Relaxed point defects in Nb3TeBrCl6 (P3m1)

Each is one defect in a periodic cell, named by the atoms that it adds and removes. Nearby atoms may have rearranged, and its site needn't be the most stable one. Unless it was free, the lattice is the bulk crystal's, which may come from another functional.

One interstitial H atom (Br5Cl30HNb15Te5, charge +1), loosely relaxed in r2SCAN+rVV10:
56
Lattice="6.94 0 -6.6267 0 12.0204 0 10.41 6.0102 6.6267" pbc="T T T"
Cl 8.665 3.014 -5.337
Cl 6.938 6.002 -5.327
Cl 8.682 9.027 -5.328
Te 6.925 12.019 -4.505
Cl 1.73 1.003 -1.564
Cl 3.47 4.013 -1.565
Br 6.938 4 -1.576
Cl 10.404 4.008 -1.571
Cl 1.721 7.02 -1.575
Cl 5.198 7.04 -1.583
Cl 8.67 7.027 -1.586
Cl 12.152 7.014 -1.578
Br 3.481 10.038 -1.575
Br 10.386 10.036 -1.588
Cl 13.886 10.001 -1.564
Cl 5.232 13.017 -1.582
Cl 12.142 13.021 -1.58
Br 13.871 16.025 -1.589
Cl 6.921 10.048 -1.527
Cl 8.65 13.037 -1.526
Nb 2.008 5.18 -0.012
Nb 4.915 5.211 -0.02
Nb 8.959 5.197 -0.02
Nb 11.863 5.175 -0.013
Nb 3.452 7.693 -0.017
Nb 10.417 7.688 -0.025
Nb 1.419 11.175 -0.017
Nb 5.424 11.177 0.044
Nb 8.397 11.188 0.007
Nb 12.435 11.18 -0.015
Nb 15.334 11.178 0.003
Nb 13.874 13.7 -0.007
Nb 6.925 13.769 0.045
Nb 15.881 17.189 -0.01
H 5.712 12.741 0.953
Cl 5.214 3.054 1.319
Cl 6.939 6.01 1.291
Cl 13.87 6.001 1.295
Cl 5.196 9.032 1.301
Cl 8.667 9.029 1.267
Cl 12.117 9.031 1.294
Cl 15.618 9.02 1.301
Cl 3.439 12.001 1.321
Cl 10.4 12.023 1.277
Cl 8.664 15.039 1.305
Cl 12.143 15.031 1.288
Cl 15.598 15.029 1.293
Te 3.463 6.025 2.116
Te 10.407 6.024 2.113
Te 13.87 12.021 2.121
Te 7.059 11.96 2.214
Br 10.406 10.018 5.043
Cl 10.391 16.026 5.044
Cl 8.663 7.017 5.06
Cl 8.688 13.026 5.071
Nb 10.4 7.691 6.62

One interstitial H atom (Br5Cl30HNb15Te5, charge -1), loosely relaxed in r2SCAN+rVV10:
56
Lattice="6.94 0 -6.6267 0 12.0204 0 10.41 6.0102 6.6267" pbc="T T T"
Nb 6.934 1.664 -6.576
Cl 8.696 3.02 -5.324
Cl 6.956 6.044 -5.326
Cl 8.692 9.02 -5.314
Te 6.988 11.99 -4.381
Cl 1.693 1.002 -1.615
Cl 3.474 4.017 -1.57
Br 6.933 4.007 -1.592
Cl 10.411 3.992 -1.599
Cl 1.73 7.016 -1.558
Cl 5.195 7.031 -1.571
Cl 8.663 7.03 -1.594
Cl 12.17 7.016 -1.575
Cl 6.927 10.022 -1.553
Br 10.41 10.026 -1.582
Cl 5.204 13.03 -1.562
Cl 8.675 13.023 -1.56
Cl 12.149 13.017 -1.566
Br 13.903 16.025 -1.565
Br 3.445 10.042 -1.549
Cl 13.9 10.012 -1.537
Nb 2.028 5.175 0.007
Nb 4.925 5.185 -0.008
Nb 8.967 5.182 -0.034
Nb 11.85 5.171 -0.02
Nb 3.462 7.703 0.007
Nb 10.411 7.673 -0.024
Nb 1.391 11.229 0.039
Nb 5.478 11.199 0.016
Nb 8.381 11.188 0.007
Nb 12.432 11.181 0.006
Nb 15.337 11.191 0.028
Nb 6.941 13.694 0.004
Nb 13.882 13.702 0.004
Nb 15.906 17.212 0.044
H 15.852 6.9 0.644
Cl 5.22 3.027 1.301
Cl 6.946 6.016 1.278
Cl 5.21 9.016 1.301
Cl 8.688 9.018 1.299
Cl 12.151 9.007 1.286
Cl 3.475 12.017 1.32
Cl 10.411 12.004 1.305
Cl 8.665 15.042 1.293
Cl 12.113 15.003 1.272
Cl 15.612 15.012 1.297
Cl 13.82 5.908 1.38
Cl 15.686 9.122 1.418
Te 3.484 6.019 2.127
Te 10.401 6.003 2.099
Te 6.94 12.028 2.142
Te 13.868 12.038 2.138
Cl 8.728 6.991 4.9
Cl 10.402 16.074 5.013
Br 10.415 10.009 5.086
Cl 8.679 13.014 5.067

One interstitial H atom (Br5Cl30HNb15Te5, atomic moments summing to 0.9 μB), loosely relaxed in r2SCAN+rVV10:
56
Lattice="6.94 0 -6.6267 0 12.0204 0 10.41 6.0102 6.6267" pbc="T T T"
Nb 6.937 1.707 -6.576
Cl 8.686 3.026 -5.316
Cl 6.947 6.033 -5.329
Cl 8.681 9.026 -5.33
Te 7.017 11.979 -4.394
Cl 1.715 1.013 -1.571
Cl 3.467 4.018 -1.567
Br 6.929 4.007 -1.595
Cl 10.401 4.002 -1.597
Cl 1.73 7.022 -1.567
Cl 5.203 7.029 -1.572
Cl 8.667 7.022 -1.586
Cl 12.156 7.016 -1.569
Br 3.448 10.04 -1.564
Cl 6.933 10.012 -1.551
Br 10.409 10.024 -1.585
Cl 5.201 13.028 -1.562
Cl 8.684 13.026 -1.551
Cl 12.143 13.021 -1.572
Br 13.898 16.033 -1.573
Cl 13.891 10.015 -1.549
Nb 2.023 5.189 0.001
Nb 4.923 5.185 -0.01
Nb 8.952 5.174 -0.03
Nb 11.843 5.166 -0.026
Nb 3.468 7.698 -0.005
Nb 10.406 7.685 -0.022
Nb 1.421 11.211 0.021
Nb 5.483 11.191 0.005
Nb 8.39 11.182 0.005
Nb 12.427 11.186 -0.003
Nb 15.332 11.203 0.007
Nb 6.938 13.702 0
Nb 13.873 13.7 -0.006
Nb 15.876 17.196 0.044
H 15.983 6.804 0.777
Cl 5.215 3.024 1.296
Cl 13.83 5.942 1.348
Cl 6.942 6.009 1.283
Cl 5.195 9.027 1.301
Cl 8.683 9.017 1.295
Cl 12.14 9.016 1.288
Cl 3.469 12.024 1.304
Cl 10.411 12.005 1.304
Cl 8.664 15.038 1.289
Cl 12.126 15.016 1.275
Cl 15.606 15.022 1.301
Cl 15.658 9.097 1.371
Te 3.479 6.026 2.124
Te 10.399 6.003 2.098
Te 6.939 12.027 2.131
Te 13.869 12.038 2.128
Cl 8.714 7.004 4.971
Br 10.414 10.014 5.073
Cl 8.675 13.029 5.058
Cl 10.401 16.054 5.054
